Relaxed surfaces of TiU (P6/mmm)

Miller indices refer to the conventional cell with roughly a = 4.7 Å, c = 11.2 Å. A slab's termination, or an adsorbate's site, needn't be the most stable one. Unless it was free, the lattice is the bulk crystal's, which may come from another functional.

A (11-20) slab (30 Ti and 30 U atoms, net moment 4.4 μB), relaxed in r2SCAN:
60
Lattice="8.2015 0 0 0 11.1977 0 0 0 24.8903" pbc="T T F"
Ti 8.185 4.201 7.62
Ti 8.185 6.997 7.62
U 2.747 5.599 7.728
U 5.396 5.599 7.733
Ti 2.738 0 7.763
Ti 5.495 0 7.805
Ti 0.024 1.378 7.843
U 2.758 2.888 7.84
U 5.438 2.914 7.799
U 2.758 8.309 7.84
U 5.438 8.284 7.799
Ti 0.024 9.82 7.843
U 1.351 5.599 10.022
U 6.851 5.599 10.028
Ti 1.406 0 10.065
Ti 6.862 0 10.065
Ti 4.106 1.375 10.079
U 1.335 2.909 10.084
U 6.843 2.915 10.08
Ti 4.094 4.216 10.119
Ti 4.094 6.981 10.119
U 1.335 8.289 10.084
U 6.843 8.282 10.08
Ti 4.106 9.822 10.079
Ti 2.752 0 12.445
Ti 5.486 0 12.445
Ti 0 1.397 12.445
U 2.726 2.927 12.445
U 5.469 2.926 12.445
Ti 8.198 4.202 12.445
U 2.705 5.599 12.445
U 5.491 5.599 12.445
Ti 8.198 6.996 12.445
U 2.726 8.27 12.445
U 5.469 8.271 12.445
Ti 0 9.8 12.445
Ti 1.406 0 14.825
Ti 6.862 0 14.825
Ti 4.106 1.375 14.811
U 1.335 2.909 14.807
U 6.843 2.915 14.81
Ti 4.094 4.216 14.772
Ti 4.094 6.981 14.772
U 1.335 8.289 14.807
U 6.843 8.282 14.81
Ti 4.106 9.822 14.811
U 1.351 5.599 14.868
U 6.851 5.599 14.862
Ti 0.024 1.378 17.047
Ti 0.024 9.82 17.047
Ti 2.738 0 17.127
Ti 5.495 0 17.086
U 2.758 2.888 17.05
U 5.438 2.914 17.092
U 2.758 8.309 17.05
U 5.438 8.284 17.092
U 2.747 5.599 17.162
U 5.396 5.599 17.157
Ti 8.185 4.201 17.27
Ti 8.185 6.997 17.27

A (10-14) slab (30 Ti and 30 U atoms, net moment 11.2 μB), relaxed in r2SCAN:
60
Lattice="4.7351 0 0 0 19.8607 0 0 0 25.5981" pbc="T T F"
U 2.368 3.693 7.737
U 0 18.621 7.782
U 2.368 13.461 7.946
Ti 0 8.623 8.042
Ti 2.368 0.686 8.167
Ti 0 15.446 8.17
Ti 0 5.499 8.315
Ti 2.368 10.386 8.281
U 0 2.395 8.48
U 2.368 17.342 8.542
Ti 2.368 7.273 8.647
U 0 12.327 8.626
U 0 0.155 9.904
U 0 9.977 9.942
U 2.368 15.093 9.993
Ti 2.368 5.177 10.228
Ti 0 17.014 10.421
Ti 2.368 2.154 10.533
Ti 0 7.032 10.474
Ti 2.368 11.998 10.546
U 2.368 18.865 10.655
U 0 13.949 10.789
Ti 0 4.04 10.928
U 2.368 9.059 10.993
U 2.368 16.65 12.273
Ti 0 1.805 12.409
U 0 11.819 12.546
U 2.368 6.787 12.563
Ti 0 18.638 12.724
Ti 2.368 3.692 12.833
Ti 0 8.681 12.812
Ti 2.368 13.655 12.832
Ti 2.368 0.69 13.107
U 2.368 10.517 13.097
U 0 15.557 13.072
U 0 5.672 13.322
U 0 13.285 14.647
Ti 2.368 18.336 14.627
U 2.368 8.36 14.828
U 0 3.447 14.915
Ti 0 0.336 14.979
Ti 0 10.325 15.09
Ti 2.368 15.329 15.141
Ti 2.368 5.297 15.178
Ti 0 17.228 15.346
U 2.368 2.288 15.648
U 0 7.229 15.642
U 2.368 12.35 15.691
Ti 0 15.061 16.946
U 2.368 0.004 17.023
U 0 4.942 17.049
U 2.368 10.005 17.011
Ti 0 1.719 17.386
Ti 2.368 6.853 17.438
Ti 0 11.922 17.375
Ti 2.368 16.856 17.351
Ti 2.368 13.697 17.601
U 0 8.853 17.684
U 0 18.724 17.735
U 2.368 3.642 17.792

A (0001) slab (12 Ti and 12 U atoms, net moment 6.3 μB), relaxed in r2SCAN with the first 10 atoms held:
24
Lattice="4.7351 0 0 0 8.2015 0 0 0 26.6177" pbc="T T F"
U 2.368 1.367 11.979
U 0 2.734 11.979
U 0 5.468 11.979
U 2.368 6.835 11.979
Ti 0 0 13.269
Ti 2.368 4.101 13.269
U 2.368 1.367 14.682
U 0 2.734 14.682
U 0 5.468 14.682
U 2.368 6.835 14.682
Ti 0 8.167 7.858
Ti 2.368 1.308 9.153
Ti 0 2.657 9.242
Ti 2.368 6.921 9.221
Ti 0 5.55 9.287
Ti 0 0.02 10.416
Ti 2.368 4.1 10.436
Ti 0 0.001 16.085
Ti 2.368 4.101 16.053
U 2.368 1.379 17.339
U 2.368 6.823 17.335
U 0 2.745 17.382
U 0 5.458 17.38
Ti 2.368 4.103 18.744

A (10-13) slab (24 Ti and 24 U atoms, net moment 11.2 μB), relaxed in r2SCAN:
48
Lattice="4.7351 0 0 2.3676 16.6353 0 0 0 25.8587" pbc="T T F"
U 2.368 0.853 7.805
Ti 4.735 2.847 7.77
U 2.368 4.719 7.984
Ti 2.368 12.688 8.543
Ti 4.735 14.48 8.545
U 2.368 16.459 8.621
U 4.735 7.592 8.77
Ti 2.368 9.566 9.27
Ti 4.735 11.416 9.321
U 2.368 2.719 9.675
U 2.368 6.605 9.711
Ti 4.735 4.705 9.812
U 2.368 14.294 10.223
U 4.735 1.698 10.569
Ti 4.735 16.38 10.573
Ti 4.735 9.549 11.144
Ti 2.368 11.434 11.141
U 4.735 13.523 11.393
U 2.368 4.553 11.667
Ti 4.735 6.639 11.872
Ti 2.368 8.571 12.044
Ti 2.368 1.682 12.622
U 4.735 3.604 12.615
U 2.368 16.47 12.585
Ti 2.368 13.398 13.247
U 4.735 11.484 13.265
U 4.735 15.244 13.285
Ti 2.368 6.526 13.784
Ti 4.735 8.45 13.958
U 2.368 10.51 14.172
U 4.735 1.555 14.474
Ti 2.368 3.656 14.714
Ti 4.735 5.583 14.704
U 4.735 13.36 15.283
Ti 2.368 15.324 15.294
U 2.368 0.776 15.638
Ti 4.735 10.352 16.03
U 2.368 8.455 16.122
U 2.368 12.362 16.21
Ti 4.735 3.659 16.5
Ti 2.368 5.515 16.584
U 4.735 7.509 17.107
U 4.735 15.251 17.249
Ti 4.735 0.576 17.346
Ti 2.368 2.371 17.327
U 2.368 10.326 17.859
Ti 4.735 12.2 18.081
U 2.368 14.211 18.065

A (10-12) slab (24 Ti and 24 U atoms, net moment 9.4 μB), relaxed in r2SCAN:
48
Lattice="4.7351 0 0 0 13.88 0 0 0 27.5504" pbc="T T F"
U 2.368 5.322 7.825
Ti 0 12.46 7.914
Ti 0 3.388 7.974
U 0 8.306 8.13
Ti 2.368 10.315 8.168
U 2.368 1.352 8.412
U 2.368 7.499 9.181
U 0 0.671 9.433
Ti 0 5.643 9.618
Ti 2.368 12.515 9.646
U 2.368 3.649 9.83
Ti 0 10.675 9.941
U 0 2.898 10.99
Ti 2.368 9.87 11.061
Ti 2.368 0.945 11.319
Ti 0 7.927 11.311
U 2.368 5.866 11.47
U 0 12.963 11.672
U 0 5.068 12.567
U 2.368 12.168 12.752
Ti 2.368 3.23 12.923
Ti 0 10.136 12.96
U 0 1.287 13.208
Ti 2.368 8.215 13.23
U 2.368 0.476 14.342
Ti 0 7.428 14.32
Ti 2.368 5.509 14.59
Ti 0 12.414 14.628
U 0 3.477 14.799
U 2.368 10.575 14.982
U 2.368 2.682 15.879
U 0 9.779 16.08
Ti 0 0.819 16.23
Ti 2.368 7.717 16.24
Ti 0 5.773 16.489
U 2.368 12.747 16.561
Ti 2.368 4.97 17.609
U 0 11.993 17.718
Ti 0 3.13 17.903
Ti 2.368 10.001 17.933
U 2.368 1.092 18.117
U 0 8.146 18.37
U 0 0.414 19.137
Ti 0 5.328 19.383
U 2.368 7.338 19.422
Ti 2.368 3.181 19.635
Ti 2.368 12.256 19.576
U 0 10.322 19.725

A (11-21) slab (30 Ti and 30 U atoms, net moment 16.5 μB), relaxed in r2SCAN with the first 24 atoms held:
60
Lattice="8.2015 0 0 4.1008 11.4453 0 0 0 26.7177" pbc="T T F"
U 6.835 4.988 11.185
U 9.568 4.988 11.185
Ti 4.101 6.371 11.477
U 6.835 7.633 11.744
U 9.568 7.633 11.744
Ti 4.101 9.122 12.059
Ti 6.835 10.466 12.343
Ti 9.568 10.466 12.343
Ti 8.202 0.364 12.627
U 2.734 1.854 12.942
U 5.468 1.854 12.942
Ti 8.202 3.116 13.209
U 2.734 4.498 13.501
U 5.468 4.498 13.501
Ti 8.202 5.881 13.793
U 2.734 7.143 14.06
U 5.468 7.143 14.06
Ti 8.202 8.632 14.375
Ti 5.468 9.976 14.659
Ti 10.935 9.976 14.659
Ti 8.202 11.32 14.943
U 1.367 1.364 15.258
U 6.835 1.364 15.258
Ti 4.101 2.626 15.525
Ti 6.93 11.309 7.937
Ti 9.732 11.301 7.934
Ti 8.245 1.282 8.177
U 2.736 2.84 8.386
U 5.413 2.815 8.375
Ti 8.193 4.114 8.515
U 2.78 5.455 8.911
U 5.422 5.462 8.911
Ti 8.198 6.863 9.073
U 5.461 8.102 9.444
U 10.922 8.092 9.441
Ti 8.217 9.657 9.763
Ti 5.507 10.994 10.087
Ti 10.934 10.963 10.152
Ti 4.115 0.852 10.314
U 1.353 2.343 10.638
U 6.851 2.348 10.627
Ti 4.102 3.625 10.937
U 6.84 3.992 15.861
U 9.55 4.007 15.857
Ti 4.099 5.359 16.051
U 9.529 6.66 16.35
U 6.874 6.688 16.35
Ti 4.104 8.122 16.608
Ti 6.797 9.395 16.964
Ti 9.576 9.401 16.971
Ti 4.1 10.846 17.176
U 2.751 0.914 17.538
U 5.423 0.88 17.533
Ti 8.192 2.138 17.914
U 2.772 3.554 18.107
U 5.437 3.573 18.113
Ti 8.193 4.915 18.502
U 2.749 6.253 18.538
U 5.443 6.254 18.528
Ti 8.219 7.624 18.777
